Relaxed structures: Fm-3m KF(100) on F-43m AlAs(110)

10 cells of KF(100) on 6 of AlAs(110), with [021] along [001]; the film is strained by +1.9% and −3.9% in the plane and +0.6% along its normal. The learned potential PET-MAD placed the film on the substrate, for up to three pairs of terminations. DFT then relaxed up to 6 Å on each side of the interface, with the rest of the substrate held and the rest of the film rigid, and the same atoms of each slab alone.

The interface (54 Al, 54 As, 70 F and 70 K atoms), relaxed in r2SCAN+rVV10:
248
Lattice="0 11.3344 0 -12.0219 0 0 0 0 50.4" pbc="T T F"
As -10.022 4.08 7.407
As -6.015 4.08 7.407
As -2.008 4.08 7.407
As -10.022 9.747 7.407
As -6.015 9.747 7.407
As -2.008 9.747 7.407
Al -8.018 5.238 8.086
Al -4.011 5.238 8.086
Al -0.003 5.238 8.086
Al -8.018 10.906 8.086
Al -4.011 10.906 8.086
Al -0.003 10.906 8.086
Al -10.018 2.849 9.529
Al -6.01 2.849 9.529
Al -2.003 2.849 9.529
Al -10.018 8.516 9.529
Al -6.01 8.516 9.529
Al -2.003 8.516 9.529
As -8.015 1.425 9.642
As -4.008 1.425 9.642
As -0.001 1.425 9.642
As -8.015 7.093 9.642
As -4.008 7.093 9.642
As -0.001 7.093 9.642
As -10.017 4.222 11.605
As -6.01 4.222 11.605
As -2.003 4.222 11.605
Al -12.02 5.653 11.645
Al -8.013 5.653 11.645
Al -4.006 5.653 11.645
As -10.017 9.889 11.605
As -6.01 9.889 11.605
As -2.003 9.889 11.605
Al -12.02 11.32 11.645
Al -8.013 11.32 11.645
Al -4.006 11.32 11.645
As -8.015 1.417 13.628
As -4.007 1.417 13.628
As 0 1.417 13.628
Al -10.018 2.834 13.628
Al -6.011 2.834 13.628
Al -2.004 2.834 13.628
As -8.015 7.084 13.628
As -4.007 7.084 13.628
As 0 7.084 13.628
Al -10.018 8.501 13.628
Al -6.011 8.501 13.628
Al -2.004 8.501 13.628
Al -8.015 0 15.632
Al -4.007 0 15.632
Al 0 0 15.632
As -10.018 4.25 15.632
As -6.011 4.25 15.632
As -2.004 4.25 15.632
Al -8.015 5.667 15.632
Al -4.007 5.667 15.632
Al 0 5.667 15.632
As -10.018 9.918 15.632
As -6.011 9.918 15.632
As -2.004 9.918 15.632
As -8.015 1.417 17.635
As -4.007 1.417 17.635
As 0 1.417 17.635
Al -10.018 2.834 17.635
Al -6.011 2.834 17.635
Al -2.004 2.834 17.635
As -8.015 7.084 17.635
As -4.007 7.084 17.635
As 0 7.084 17.635
Al -10.018 8.501 17.635
Al -6.011 8.501 17.635
Al -2.004 8.501 17.635
As -6.007 4.242 19.643
As -2.012 4.239 19.649
Al -8.012 5.66 19.621
Al -0.009 5.663 19.625
Al -8.015 11.316 19.609
Al -4.009 11.315 19.607
Al -0.001 11.315 19.608
As -10.022 4.239 19.654
Al -4.009 5.68 19.66
As -10.019 9.889 19.657
As -6.012 9.886 19.664
As -2.006 9.887 19.661
As -8.007 1.45 21.593
As -4.011 1.44 21.597
As -0.01 1.443 21.596
As -8.013 7.091 21.641
As -0.015 7.096 21.646
Al -10.021 2.85 21.706
Al -5.999 2.879 21.705
Al -2.015 2.87 21.71
As -4.012 7.044 21.71
Al -10.024 8.5 21.714
Al -5.986 8.493 21.725
Al -2.046 8.501 21.724
Al -8.006 10.936 23.126
Al -4.017 10.926 23.132
Al 0.001 10.927 23.129
Al -8.01 5.22 23.178
Al -0.029 5.236 23.197
Al -4.012 5.505 23.656
As -10.027 4.074 23.843
As -6.018 4.075 23.811
As -2.015 4.064 23.817
As -10.012 9.782 23.819
As -6.017 9.77 23.844
As -2.006 9.789 23.84
F -4.026 6.336 25.168
K -6.373 6.941 26.807
K -2.598 8.059 26.847
K -0.261 1.174 27.036
K -8.677 2.333 26.952
K -5.16 3.315 26.987
F -0.3 6.787 27.044
K -11.073 9.09 27.023
K -3.865 0.006 27.077
F -9.882 0.058 27.103
F -6.288 1.116 27.116
K -1.295 4.454 27.056
F -7.423 4.63 27.134
K -9.87 5.683 27.054
F -8.691 7.943 27.123
K -7.498 10.215 27.05
F -2.744 2.353 27.181
F -11.048 3.41 27.229
F -5.001 9.035 27.192
F -1.44 10.268 27.184
F -5.052 3.463 29.645
F -6.21 6.8 29.621
F -2.664 7.904 29.614
K -9.875 0.033 29.693
F -3.869 0.024 29.726
K -6.278 1.163 29.712
F -0.27 1.159 29.713
F -8.659 2.3 29.697
K -2.659 2.273 29.735
K -7.481 4.572 29.701
F -1.511 4.585 29.675
F -9.885 5.697 29.715
K -0.244 6.831 29.682
K -8.651 7.951 29.709
F -11.063 9.083 29.707
K -5.063 9.093 29.722
F -7.467 10.223 29.715
K -1.456 10.204 29.73
K -11.06 3.411 29.763
K -3.872 5.698 29.813
F -9.871 0.025 32.363
K -3.86 0.025 32.363
F -6.264 1.158 32.363
K -0.253 1.158 32.363
K -8.668 2.291 32.363
F -2.658 2.291 32.363
F -11.073 3.425 32.363
K -5.062 3.425 32.363
F -7.466 4.558 32.363
K -1.455 4.558 32.363
K -9.871 5.692 32.363
F -3.86 5.692 32.363
K -6.264 6.825 32.363
F -0.253 6.825 32.363
F -8.668 7.959 32.363
K -2.658 7.959 32.363
K -11.073 9.092 32.363
F -5.062 9.092 32.363
K -7.466 10.226 32.363
F -1.455 10.226 32.363
K -9.871 0.025 35.017
F -3.86 0.025 35.017
K -6.264 1.158 35.017
F -0.253 1.158 35.017
F -8.668 2.291 35.017
K -2.658 2.291 35.017
K -11.073 3.425 35.017
F -5.062 3.425 35.017
K -7.466 4.558 35.017
F -1.455 4.558 35.017
F -9.871 5.692 35.017
K -3.86 5.692 35.017
F -6.264 6.825 35.017
K -0.253 6.825 35.017
K -8.668 7.959 35.017
F -2.658 7.959 35.017
F -11.073 9.092 35.017
K -5.062 9.092 35.017
F -7.466 10.226 35.017
K -1.455 10.226 35.017
F -9.871 0.025 37.671
K -3.86 0.025 37.671
F -6.264 1.158 37.671
K -0.253 1.158 37.671
K -8.668 2.291 37.671
F -2.658 2.291 37.671
F -11.073 3.425 37.671
K -5.062 3.425 37.671
F -7.466 4.558 37.671
K -1.455 4.558 37.671
K -9.871 5.692 37.671
F -3.86 5.692 37.671
K -6.264 6.825 37.671
F -0.253 6.825 37.671
F -8.668 7.959 37.671
K -2.658 7.959 37.671
K -11.073 9.092 37.671
F -5.062 9.092 37.671
K -7.466 10.226 37.671
F -1.455 10.226 37.671
K -9.862 0.032 40.327
F -3.858 0.033 40.337
K -6.255 1.165 40.327
F -0.252 1.167 40.337
F -8.667 2.3 40.337
K -2.649 2.299 40.327
K -11.064 3.432 40.327
F -5.06 3.433 40.337
K -7.457 4.566 40.327
F -1.454 4.567 40.337
F -9.869 5.7 40.337
K -3.851 5.699 40.327
F -6.262 6.834 40.337
K -0.244 6.832 40.327
K -8.66 7.966 40.327
F -2.656 7.967 40.337
F -11.071 9.101 40.337
K -5.053 9.099 40.327
F -7.465 10.234 40.337
K -1.447 10.233 40.327
F -9.872 0.025 42.961
K -3.86 0.025 42.983
F -6.265 1.158 42.961
K -0.253 1.158 42.983
K -8.668 2.292 42.983
F -2.659 2.292 42.961
F -11.074 3.425 42.961
K -5.062 3.425 42.983
F -7.467 4.559 42.961
K -1.455 4.559 42.983
K -9.871 5.692 42.983
F -3.861 5.692 42.961
K -6.264 6.825 42.983
F -0.254 6.825 42.961
F -8.67 7.959 42.961
K -2.658 7.959 42.983
K -11.073 9.092 42.983
F -5.063 9.092 42.961
K -7.466 10.226 42.983
F -1.456 10.226 42.961

The strained slab of Fm-3m KF(100) alone (70 F and 70 K atoms), relaxed in r2SCAN+rVV10:
140
Lattice="0 11.3344 0 -12.0219 0 0 0 0 30.24" pbc="T T F"
F -9.869 0.026 7.171
K -3.858 0.026 7.154
F -6.263 1.16 7.171
K -0.251 1.16 7.154
K -8.667 2.293 7.154
F -2.656 2.293 7.171
F -11.072 3.427 7.171
K -5.06 3.427 7.154
F -7.465 4.56 7.171
K -1.453 4.56 7.154
K -9.869 5.694 7.154
F -3.858 5.694 7.171
K -6.262 6.827 7.154
F -0.252 6.827 7.171
F -8.667 7.96 7.171
K -2.656 7.96 7.154
K -11.071 9.094 7.154
F -5.061 9.094 7.171
K -7.464 10.227 7.154
F -1.454 10.227 7.171
K -9.869 0.026 9.813
F -3.859 0.027 9.806
K -6.262 1.16 9.813
F -0.252 1.16 9.806
F -8.668 2.294 9.806
K -2.656 2.293 9.813
K -11.071 3.426 9.813
F -5.061 3.427 9.806
K -7.464 4.56 9.813
F -1.454 4.561 9.806
F -9.87 5.694 9.806
K -3.858 5.693 9.813
F -6.263 6.827 9.806
K -0.251 6.827 9.813
K -8.666 7.96 9.813
F -2.657 7.961 9.806
F -11.072 9.094 9.806
K -5.06 9.094 9.813
F -7.465 10.228 9.806
K -1.453 10.227 9.813
F -9.868 0.026 12.466
K -3.857 0.026 12.466
F -6.262 1.159 12.466
K -0.251 1.159 12.466
K -8.666 2.293 12.466
F -2.655 2.293 12.466
F -11.071 3.426 12.466
K -5.06 3.426 12.466
F -7.464 4.56 12.466
K -1.453 4.56 12.466
K -9.868 5.693 12.466
F -3.857 5.693 12.466
K -6.262 6.827 12.466
F -0.251 6.827 12.466
F -8.666 7.96 12.466
K -2.655 7.96 12.466
K -11.071 9.093 12.466
F -5.06 9.093 12.466
K -7.464 10.227 12.466
F -1.453 10.227 12.466
K -9.868 0.026 15.12
F -3.857 0.026 15.12
K -6.262 1.159 15.12
F -0.251 1.159 15.12
F -8.666 2.293 15.12
K -2.655 2.293 15.12
K -11.071 3.426 15.12
F -5.06 3.426 15.12
K -7.464 4.56 15.12
F -1.453 4.56 15.12
F -9.868 5.693 15.12
K -3.857 5.693 15.12
F -6.262 6.827 15.12
K -0.251 6.827 15.12
K -8.666 7.96 15.12
F -2.655 7.96 15.12
F -11.071 9.093 15.12
K -5.06 9.093 15.12
F -7.464 10.227 15.12
K -1.453 10.227 15.12
F -9.868 0.026 17.774
K -3.857 0.026 17.774
F -6.262 1.159 17.774
K -0.251 1.159 17.774
K -8.666 2.293 17.774
F -2.655 2.293 17.774
F -11.071 3.426 17.774
K -5.06 3.426 17.774
F -7.464 4.56 17.774
K -1.453 4.56 17.774
K -9.868 5.693 17.774
F -3.857 5.693 17.774
K -6.262 6.827 17.774
F -0.251 6.827 17.774
F -8.666 7.96 17.774
K -2.655 7.96 17.774
K -11.071 9.093 17.774
F -5.06 9.093 17.774
K -7.464 10.227 17.774
F -1.453 10.227 17.774
K -9.86 0.033 20.43
F -3.856 0.034 20.44
K -6.253 1.167 20.43
F -0.249 1.168 20.44
F -8.665 2.301 20.44
K -2.646 2.3 20.43
K -11.062 3.433 20.43
F -5.058 3.435 20.44
K -7.455 4.567 20.43
F -1.451 4.568 20.44
F -9.867 5.702 20.44
K -3.849 5.7 20.43
F -6.26 6.835 20.44
K -0.242 6.834 20.43
K -8.657 7.967 20.43
F -2.654 7.968 20.44
F -11.069 9.102 20.44
K -5.051 9.101 20.43
F -7.462 10.235 20.44
K -1.444 10.234 20.43
F -9.869 0.026 23.064
K -3.857 0.026 23.086
F -6.263 1.16 23.064
K -0.251 1.16 23.086
K -8.666 2.293 23.086
F -2.656 2.293 23.064
F -11.072 3.426 23.064
K -5.06 3.426 23.086
F -7.465 4.56 23.064
K -1.453 4.56 23.086
K -9.868 5.693 23.086
F -3.858 5.693 23.064
K -6.262 6.827 23.086
F -0.252 6.827 23.064
F -8.667 7.96 23.064
K -2.655 7.96 23.086
K -11.071 9.094 23.086
F -5.061 9.094 23.064
K -7.464 10.227 23.086
F -1.454 10.227 23.064
